Relaxed crystal structures

Ag2HgBr4 (I-4), relaxed in r2SCAN+rVV10:
{"group": "I-4", "cell": {"a": 6.019, "c": 11.626}, "sites": [["Hg", "2a", 0, 0, 0], ["Ag", "2b", 0, 0, 0.5], ["Ag", "2c", 0, 0.5, 0.25], ["Br", "8g", 0.2729, 0.222, 0.1368]]}

Ag2CdBr4 (I-4), relaxed in r2SCAN+rVV10:
{"group": "I-4", "cell": {"a": 6.008, "c": 11.64}, "sites": [["Cd", "2a", 0, 0, 0], ["Ag", "2b", 0, 0, 0.5], ["Ag", "2c", 0, 0.5, 0.25], ["Br", "8g", 0.2692, 0.22, 0.1349]]}

Tl2HgBr4 (Fd-3m), relaxed in r2SCAN+rVV10:
{"group": "Fd-3m", "origin": 2, "cell": {"a": 12.785}, "sites": [["Hg", "8a", 0.125, 0.125, 0.125], ["Tl", "16d", 0.5, 0.5, 0.5], ["Br", "32e", 0.2443, 0.2443, 0.2443]]}

K2HgBr4 (Fd-3m), relaxed in r2SCAN+rVV10:
{"group": "Fd-3m", "origin": 2, "cell": {"a": 12.682}, "sites": [["Hg", "8a", 0.125, 0.125, 0.125], ["K", "16d", 0.5, 0.5, 0.5], ["Br", "32e", 0.2457, 0.2457, 0.2457]]}

Tl2ZnBr4 (Fd-3m), relaxed in r2SCAN+rVV10:
{"group": "Fd-3m", "origin": 2, "cell": {"a": 12.435}, "sites": [["Zn", "8a", 0.125, 0.125, 0.125], ["Tl", "16d", 0.5, 0.5, 0.5], ["Br", "32e", 0.2371, 0.2371, 0.2371]]}

Tl2HgBr4 (Pbam), relaxed in PBEsol:
{"group": "Pbam", "cell": {"a": 8.326, "b": 12.202, "c": 4.498}, "sites": [["Hg", "2a", 0, 0, 0], ["Tl", "4h", 0.0872, 0.3234, 0.5], ["Br", "4h", 0.2122, 0.0665, 0.5], ["Br", "4g", 0.3703, 0.3044, 0]]}

Tl2PbBr4 (I-42d), relaxed in PBEsol:
{"group": "I-42d", "cell": {"a": 9.414, "c": 9.701}, "sites": [["Pb", "4a", 0, 0, 0], ["Tl", "8d", 0.3838, 0.25, 0.125], ["Br", "16e", 0.07, 0.3152, 0.9576]]}

Ag2HgBr4 (Cmmm), relaxed in PBEsol:
{"group": "Cmmm", "cell": {"a": 8.015, "b": 11.298, "c": 4.036}, "sites": [["Ag", "4e", 0.25, 0.25, 0], ["Hg", "2c", 0.5, 0, 0.5], ["Br", "4g", 0.2549, 0, 0], ["Br", "4j", 0, 0.2536, 0.5]]}

Tl2PbBr4 (Pbam), relaxed in r2SCAN+rVV10:
{"group": "Pbam", "cell": {"a": 8.363, "b": 13.059, "c": 4.563}, "sites": [["Pb", "2a", 0, 0, 0], ["Tl", "4h", 0.089, 0.3193, 0.5], ["Br", "4h", 0.2265, 0.0581, 0.5], ["Br", "4g", 0.3651, 0.2878, 0]]}

Tl2CdBr4 (P21), relaxed in r2SCAN+rVV10:
{"group": "P2_1", "cell": {"a": 7.553, "b": 7.56, "c": 8.751, "beta": 107.54}, "sites": [["Tl", "2a", 0.2271, 0.74, 0.5609], ["Tl", "2a", 0.2482, 0.7293, 0.06], ["Cd", "2a", 0.2315, 0.2717, 0.3052], ["Br", "2a", 0.4295, 0.3299, 0.5996], ["Br", "2a", 0.4223, 0.31, 0.1061], ["Br", "2a", 0.0161, 0.9961, 0.2493], ["Br", "2a", 0.9692, 0.5163, 0.2346]]}

K2HgBr4 (Fd-3m), relaxed in r2SCAN:
{"group": "Fd-3m", "origin": 2, "cell": {"a": 12.813}, "sites": [["Hg", "8a", 0.125, 0.125, 0.125], ["K", "16d", 0.5, 0.5, 0.5], ["Br", "32e", 0.245, 0.245, 0.245]]}
